Relaxed surfaces of Rh3In5TeAl (Fmm2)

Miller indices refer to the conventional cell with roughly a = 13.1 Å, b = 13.0 Å, c = 9.2 Å. A slab's termination, or an adsorbate's site, needn't be the most stable one. Unless it was free, the lattice is the bulk crystal's, which may come from another functional.

A (010) slab (4 Al, 20 In, 12 Rh and 4 Te atoms), relaxed in PBEsol:
40
Lattice="8.0115 0 0 -2.7004 7.5427 0 0 0 27.4282" pbc="T T F"
In 1.412 7.519 7.457
In 0.957 1.35 8.105
Rh 6.159 1.255 8.445
Rh -0.783 6.372 8.446
In 4.549 6.385 8.366
In 1.274 4.755 8.836
In 4.14 2.914 8.876
Te -0.85 2.618 10.408
Rh 3.536 5.05 10.409
Al 5.559 0.026 10.498
Te 2.721 0.13 10.509
Rh 1.853 2.648 10.451
Al -1.823 5.273 10.474
In 4.022 2.993 12.143
In 1.428 4.797 12.144
In 4.553 6.463 12.476
Rh 6.178 1.443 12.561
Rh -0.742 6.314 12.599
In 0.901 1.345 12.694
In 4.083 0.12 13.72
In -1.273 3.892 13.709
In 3.556 5.116 14.734
Rh 4.614 2.542 14.829
Rh 0.822 5.215 14.867
In 1.898 2.692 14.952
In 6.784 1.026 15.284
In -1.333 6.764 15.285
Al 0.203 3.797 16.931
Te 5.376 3.902 16.919
Rh 0.88 1.279 17.019
Al 3.533 1.501 16.954
Te 1.806 6.389 17.02
Rh 4.509 6.42 16.977
In 6.63 0.983 18.592
In -1.216 6.686 18.552
Rh 4.573 2.601 18.983
Rh 0.804 5.026 18.983
In 1.894 2.614 19.062
In 3.612 5.121 19.324
In -1.244 3.748 19.971

A (010) slab (4 Al, 20 In, 12 Rh and 4 Te atoms), relaxed in PBEsol with the first 14 atoms held:
40
Lattice="8.0115 0 0 -2.7004 7.5427 0 0 0 26.3989" pbc="T T F"
In 4.02 2.962 12.126
In 1.433 4.783 12.126
In 4.546 6.456 12.461
Rh 6.17 1.421 12.58
Rh -0.742 6.287 12.58
In 0.926 1.314 12.685
In 4.075 0.098 13.714
In -1.281 3.869 13.714
In 3.581 5.086 14.743
Rh 4.614 2.516 14.848
Rh 0.814 5.192 14.848
In 1.89 2.684 14.967
In 6.789 1.012 15.302
In -1.336 6.733 15.302
In 4.088 0.055 7.418
In -1.326 3.867 7.418
In 0.961 1.365 8
Rh 6.172 1.382 8.341
Rh -0.779 6.276 8.341
In 4.549 6.46 8.365
In 4.053 2.899 8.879
In 1.363 4.793 8.879
Rh 1.845 2.62 10.439
Rh 3.558 5.053 10.405
Al 5.553 0.045 10.457
Te 2.708 0.084 10.455
Te -0.833 2.578 10.455
Al -1.829 5.243 10.457
Al 3.496 1.456 16.941
Al 0.193 3.782 16.941
Rh 0.884 1.255 17.034
Te 5.386 3.857 16.971
Te 1.816 6.371 16.971
Rh 4.496 6.384 16.979
In 6.627 1.046 18.597
In -1.249 6.592 18.597
Rh 4.463 2.516 18.914
Rh 0.864 5.05 18.914
In 1.816 2.579 19.095
In 3.596 5.107 19.312

A (100) slab (4 Al, 20 In, 12 Rh and 4 Te atoms), relaxed in PBEsol with the first 14 atoms held:
40
Lattice="8.0063 0 0 -2.6917 7.5402 0 0 0 26.4897" pbc="T T F"
In 6.558 0.869 12.027
In -1.386 6.469 12.027
Al 3.451 4.896 12.476
Te 1.727 2.45 12.636
Rh 4.347 2.456 12.769
Rh 0.852 4.919 12.769
In 6.591 3.672 13.721
In 1.242 7.442 13.721
Rh 6.201 1.149 14.672
Rh -1.002 6.226 14.672
Te 4.384 6.22 14.805
Al 0.794 1.126 14.965
In 3.963 2.699 15.414
In 1.209 4.639 15.414
In 6.493 3.876 7.428
In 1.468 7.418 7.428
Te 1.742 2.471 8.088
Rh 4.393 2.493 8.161
Rh 0.871 4.976 8.161
Al 3.416 4.846 8.519
In 6.554 0.997 8.912
In -1.265 6.508 8.912
Rh 0.832 1.181 10.377
In 3.545 1.241 10.43
In -0.023 3.756 10.43
Rh 4.437 6.295 10.37
In 5.153 3.72 10.521
In 1.771 6.104 10.521
In 7.085 2.386 16.919
In -0.135 7.475 16.919
Rh 3.43 4.866 17.038
In 6.125 5.017 16.989
In 2.666 7.455 16.989
Rh 1.769 2.51 17.077
In 4.172 2.626 18.563
In 1.07 4.812 18.563
Al 0.7 0.993 18.71
Rh 6.322 1.042 19.132
Rh -1.144 6.304 19.132
Te 4.3 6.101 19.355

A (111) slab (4 Al, 20 In, 12 Rh and 4 Te atoms), relaxed in PBEsol with the first 14 atoms held:
40
Lattice="8.0063 0 0 -2.6573 7.558 0 0 0 26.4052" pbc="T T F"
In 6.62 1.079 11.018
In -1.415 6.684 11.017
In 1.773 2.674 11.418
Al 3.451 4.995 11.457
Rh 4.421 2.549 11.637
Rh 0.852 5.238 11.623
In 6.62 3.822 12.596
In 3.867 0.111 12.7
In 0.873 1.335 13.745
Rh 6.13 1.339 13.739
Rh -1.002 6.235 13.705
Te 4.384 6.353 13.767
In 3.867 2.854 14.279
In 1.242 4.804 14.285
Te 1.611 2.532 7.108
In 3.613 5.073 7.165
Rh 4.155 2.374 7.384
Rh 0.92 5.038 7.436
In 6.44 1.165 7.842
In -1.303 6.478 7.805
Rh 0.824 1.177 9.265
In 5.089 3.83 9.396
Te 1.745 6.394 9.443
Al 3.369 1.479 9.476
In -0.081 3.759 9.479
Rh 4.357 6.468 9.454
In 2.445 0.087 15.882
Te 7.025 2.637 15.919
Rh 3.521 5.001 15.906
In 5.265 0.031 15.968
Al 6.094 5.325 15.982
Rh 1.648 2.704 16.052
In 3.928 2.87 17.507
In 1.243 4.941 17.482
Al 0.71 1.179 17.891
Rh 6.183 1.45 18.123
Rh -0.95 6.373 18.127
In 4.385 6.413 18.122
In 3.93 0.136 18.926
In 6.612 3.908 18.994

A (311) slab (6 Al, 30 In, 18 Rh and 6 Te atoms), relaxed in PBEsol with the first 24 atoms held:
60
Lattice="8.0063 0 0 0.0344 13.0703 0 0 0 25.7044" pbc="T T F"
In 2.416 0.066 10.949
In 3.901 3.303 10.903
In 5.247 0.019 10.976
In 3.997 9.942 10.971
In 1.277 4.989 11.883
In 1.244 8.263 11.943
Rh 7.038 6.518 12.097
In 7.156 11.123 12.115
Te 7.076 2.24 12.221
Te 4.419 6.59 12.209
Rh 1.798 10.905 12.241
Rh 1.689 2.302 12.34
Al 0.794 0.043 13.309
Rh 3.543 4.386 13.331
Rh 3.507 8.807 13.457
In 6.256 8.801 13.46
Rh 6.201 0.17 13.574
Al 6.143 4.553 13.574
In 3.997 11.528 13.709
In 3.934 1.726 13.773
In 1.306 3.417 14.75
In 7.765 6.612 14.728
In 1.244 9.849 14.682
In 2.59 6.564 14.755
In 6.909 3.701 7.3
In 5.22 6.648 7.429
In 3.757 1.709 8.209
In 1.792 4.7 8.161
In 3.839 11.47 8.219
Te 1.76 8.638 8.301
Rh 1.696 13.036 8.432
Te 7.106 13.061 8.403
Rh 4.463 4.377 8.516
Rh 4.337 8.792 8.653
Rh 6.124 2.235 9.645
In 0.874 2.298 9.645
Al 3.39 6.597 9.598
Rh 6.204 10.905 9.553
Rh 0.871 6.679 9.807
Al 0.842 10.967 9.761
In 6.691 8.284 9.86
In 6.647 4.982 10.002
In 6.526 1.715 15.72
Rh 4.314 0.022 15.861
Te 1.647 0.161 15.862
In 4.406 4.4 15.929
In 6.532 11.538 15.954
Rh 7.097 4.409 16.064
Te 4.447 8.801 16.065
Rh 7.066 8.832 16.121
Al 6.076 6.573 16.885
Al 3.308 11.227 17.035
Rh 0.916 10.919 17.057
Rh 0.792 2.3 17.181
Rh 3.555 6.646 17.206
In 1.488 4.928 17.536
In 1.343 8.269 17.543
In 3.521 1.968 17.644
In 6.425 3.052 18.428
In 0.39 13.061 18.596

A (101) slab (6 Al, 30 In, 18 Rh and 6 Te atoms), relaxed in PBEsol with the first 24 atoms held:
60
Lattice="8.0115 0 0 0 13.0882 0 0 0 25.6712" pbc="T T F"
In 1.419 3.272 10.903
Te 0.065 6.544 10.941
In 1.419 9.816 10.903
Al 2.903 6.544 10.958
In 6.721 1.684 11.811
In 6.721 11.404 11.811
In 4.591 4.525 12.088
In 4.591 8.563 12.088
Te 1.839 0 12.191
Rh 4.541 0 12.158
Rh 7.314 4.406 12.256
Rh 7.314 8.682 12.256
Al 6.223 6.544 13.296
Rh 0.858 2.138 13.352
Rh 0.858 10.95 13.352
In 3.626 2.243 13.458
Rh 3.594 6.544 13.503
In 3.626 10.846 13.458
In 1.478 4.86 13.76
In 1.478 8.229 13.76
Al 0.247 0 14.73
Te 5.421 0 14.713
In 6.775 3.272 14.674
In 6.775 9.816 14.674
Te 2.502 0 7.286
In 1.146 4.809 8.123
In 1.146 8.279 8.123
In 7.316 1.944 8.316
In 7.316 11.144 8.316
Te 4.446 6.544 8.389
Rh 1.938 2.141 8.549
Rh 7.14 6.544 8.534
Rh 1.938 10.947 8.549
Al 0.921 0 9.604
In 6.189 4.277 9.63
Rh 3.43 4.429 9.564
Rh 3.43 8.659 9.564
In 6.189 8.812 9.63
Rh 6.353 0 9.796
In 4.2 1.688 9.85
In 4.2 11.4 9.85
In 4.048 4.909 15.591
In 4.048 8.18 15.591
Te 7.238 6.544 15.811
In 1.875 2.233 15.906
Rh 1.834 6.544 15.871
In 1.875 10.855 15.906
Rh 4.635 2.13 16.048
Rh 4.635 10.958 16.048
Al 3.475 0 16.797
Rh 0.944 0 17.056
Rh 6.231 4.404 17.116
Rh 6.231 8.685 17.116
In 6.989 1.767 17.446
In 6.989 11.321 17.446
In 0.943 4.63 17.632
In 0.943 8.458 17.632
Al 5.685 6.544 18.14
In 3.854 3.61 18.336
In 3.854 9.478 18.336

A (131) slab (6 Al, 30 In, 18 Rh and 6 Te atoms), relaxed in PBEsol with the first 20 atoms held:
60
Lattice="8.0115 0 0 -0.0448 13.0703 0 0 0 24.8092" pbc="T T F"
In 6.789 3.309 10.947
Al 0.202 6.578 11.002
Te 5.376 6.593 10.993
In 6.676 9.948 10.998
In 1.365 1.732 11.859
In 1.374 11.529 11.918
In 6.282 0.027 12.2
Rh 3.514 0.171 12.238
Al 3.522 4.554 12.172
Rh 0.814 8.841 12.162
Rh 0.893 4.375 12.276
In 3.581 8.802 12.306
In 1.89 6.611 13.315
Te 4.495 2.247 13.507
Rh 7.197 2.275 13.491
Rh 4.614 6.525 13.502
Rh 7.269 10.925 13.577
In 4.546 11.13 13.596
In 6.73 8.264 13.806
In 6.789 4.996 13.863
Te 2.444 12.732 7.132
In 4.166 10.12 7.22
In 3.728 2.998 7.331
Al 5.313 0.064 7.73
In 0.785 2.239 7.914
In 6.886 4.935 8.241
In 6.83 8.342 8.235
Rh 6.089 2.324 8.416
In 3.607 6.546 8.359
Rh 6.254 10.997 8.593
Rh 0.817 6.662 8.653
Al 0.684 11.144 8.668
In 7.342 0.271 9.604
Rh 1.99 0.013 9.72
Te 1.843 8.799 9.7
Rh 4.508 8.833 9.703
In 1.881 4.448 9.771
Rh 4.608 4.397 9.8
In 4.048 1.762 10.116
In 4.09 11.522 10.167
In 1.455 9.856 14.632
Al 2.887 0.023 14.748
Te 0.043 0.064 14.734
In 1.388 3.379 14.692
In 4.062 8.26 15.822
Rh 3.488 2.205 15.915
In 4.147 4.979 15.878
Rh 6.254 6.723 15.906
Rh 3.553 10.948 16.035
Al 6.199 10.948 15.982
In 6.217 2.28 16.185
In 1.214 6.615 16.249
Rh 1.767 9.041 17.031
Rh 1.884 4.182 17.094
Rh 7.174 13.015 17.14
In 4.523 0.037 17.159
In 7.301 4.71 17.313
Te 7.209 8.706 17.35
In 1.344 1.615 17.531
In 1.367 11.584 17.575

A (011) slab (6 Al, 30 In, 18 Rh and 6 Te atoms), relaxed in PBEsol with the first 20 atoms held:
60
Lattice="8.0063 0 0 0 13.101 0 0 0 24.7591" pbc="T T F"
In 1.244 4.968 10.94
In 1.244 8.133 10.94
Al 3.485 2.03 11.197
Rh 0.886 2.324 11.22
Rh 3.507 6.551 11.228
In 6.256 6.551 11.235
Rh 0.886 10.777 11.22
Al 3.485 11.071 11.197
In 1.807 0 12.321
Rh 7.038 4.227 12.527
Te 4.419 4.36 12.521
Te 4.419 8.741 12.521
Rh 7.038 8.874 12.527
Rh 4.455 0 12.573
In 6.654 1.582 12.769
In 6.654 11.519 12.769
In 1.277 3.275 13.743
In 1.277 9.826 13.743
In 2.59 6.551 13.819
In 7.765 6.551 13.764
In 6.003 6.551 6.986
In 6.667 1.532 7.244
In 6.667 11.569 7.244
In 3.631 0 7.379
Rh 0.861 0 7.623
Rh 6.099 4.071 7.633
Rh 6.099 9.03 7.633
Al 0.269 4.924 7.999
Al 0.269 8.177 7.999
Te 1.762 2.23 8.704
Te 1.762 10.871 8.704
Rh 4.363 2.272 8.803
Rh 4.363 10.829 8.803
In 3.902 4.938 8.89
Rh 1.77 6.551 8.9
In 3.902 8.163 8.89
In 5.127 0 10.008
In 7.974 0 10.094
In 6.556 3.233 10.063
In 6.556 9.868 10.063
In 3.876 1.585 14.667
In 3.876 11.516 14.667
In 0.804 0 14.952
Rh 6.11 0 15.005
Rh 3.548 4.254 15.036
Al 6.177 4.466 14.989
Al 6.177 8.635 14.989
Rh 3.548 8.847 15.036
In 4.457 6.551 16.144
Rh 1.689 2.301 16.211
Rh 7.07 6.551 16.25
Rh 1.689 10.8 16.211
Te 7.048 2.189 16.387
Te 7.048 10.912 16.387
In 1.221 4.975 16.486
In 1.221 8.126 16.486
In 3.94 3.078 17.501
In 3.94 10.023 17.501
In 2.141 0 17.571
In 5.115 0 17.56
